Relaxed structures: LaHCl2

In LaHCl2, every La atom was replaced by Y or Ce. Each began in the structure of LaHCl2, and the atoms and the lattice relaxed within its symmetry.

LaHCl2 (P63/mmc), relaxed in rVV10 (our DFT code):
{"group": "P6_3/mmc", "cell": {"a": 4.068, "c": 12.689}, "sites": [["Cl", "4f", "1/3", "2/3", 0.6086], ["H", "2c", "1/3", "2/3", 0.25], ["La", "2b", 0, 0, 0.25]]}

LaHCl2 (P63/mmc), relaxed in LDA (VASP):
{"group": "P6_3/mmc", "cell": {"a": 3.973, "c": 12.405}, "sites": [["Cl", "4f", "1/3", "2/3", 0.6102], ["H", "2c", "1/3", "2/3", 0.25], ["La", "2b", 0, 0, 0.25]]}

LaHCl2 (P63/mmc), relaxed in HSE06+D3(BJ) (our DFT code):
{"group": "P6_3/mmc", "cell": {"a": 4.004, "c": 12.456}, "sites": [["Cl", "4f", "1/3", "2/3", 0.6089], ["H", "2c", "1/3", "2/3", 0.25], ["La", "2b", 0, 0, 0.25]]}

YHCl2 (P63/mmc), relaxed in LDA (VASP):
{"group": "P6_3/mmc", "cell": {"a": 3.666, "c": 12.572}, "sites": [["Cl", "4f", "1/3", "2/3", 0.6133], ["H", "2c", "1/3", "2/3", 0.25], ["Y", "2b", 0, 0, 0.25]]}

YHCl2 (P63/mmc), relaxed in optB88-vdW (SIESTA):
{"group": "P6_3/mmc", "cell": {"a": 3.738, "c": 12.828}, "sites": [["Cl", "4f", "1/3", "2/3", 0.6123], ["H", "2c", "1/3", "2/3", 0.25], ["Y", "2b", 0, 0, 0.25]]}

CeHCl2 (P63/mmc), spin-polarized, relaxed in LDA (VASP):
{"group": "P6_3/mmc", "cell": {"a": 3.88, "c": 12.445}, "sites": [["Ce", "2b", 0, 0, 0.25], ["Cl", "4f", "1/3", "2/3", 0.611], ["H", "2c", "1/3", "2/3", 0.25]]}

CeHCl2 (P63/mmc), spin-polarized, relaxed in HSE06+D3(BJ) (our DFT code):
{"group": "P6_3/mmc", "cell": {"a": 3.928, "c": 12.559}, "sites": [["Ce", "2b", 0, 0, 0.25], ["Cl", "4f", "1/3", "2/3", 0.6095], ["H", "2c", "1/3", "2/3", 0.25]]}

YHCl2 (P63/mmc), held on the lattice of LaHCl2, relaxed in rVV10 (our DFT code):
{"group": "P6_3/mmc", "cell": {"a": 4.068, "c": 12.688}, "sites": [["Cl", "4f", "1/3", "2/3", 0.6172], ["H", "2c", "1/3", "2/3", 0.25], ["Y", "2b", 0, 0, 0.25]]}

YHCl2 (P63/mmc), held on the lattice of LaHCl2, relaxed in LDA (VASP):
{"group": "P6_3/mmc", "cell": {"a": 3.973, "c": 12.407}, "sites": [["Cl", "4f", "1/3", "2/3", 0.6187], ["H", "2c", "1/3", "2/3", 0.25], ["Y", "2b", 0, 0, 0.25]]}

YHCl2 (P63/mmc), held on the lattice of LaHCl2, relaxed in r2SCAN+D3(BJ) (our DFT code):
{"group": "P6_3/mmc", "cell": {"a": 4.035, "c": 12.897}, "sites": [["Cl", "4f", "1/3", "2/3", 0.6208], ["H", "2c", "1/3", "2/3", 0.25], ["Y", "2b", 0, 0, 0.25]]}

YHCl2 (P63/mmc), held on the lattice of LaHCl2, relaxed in HSE06+D3(BJ) (our DFT code):
{"group": "P6_3/mmc", "cell": {"a": 4.004, "c": 12.457}, "sites": [["Cl", "4f", "1/3", "2/3", 0.6173], ["H", "2c", "1/3", "2/3", 0.25], ["Y", "2b", 0, 0, 0.25]]}
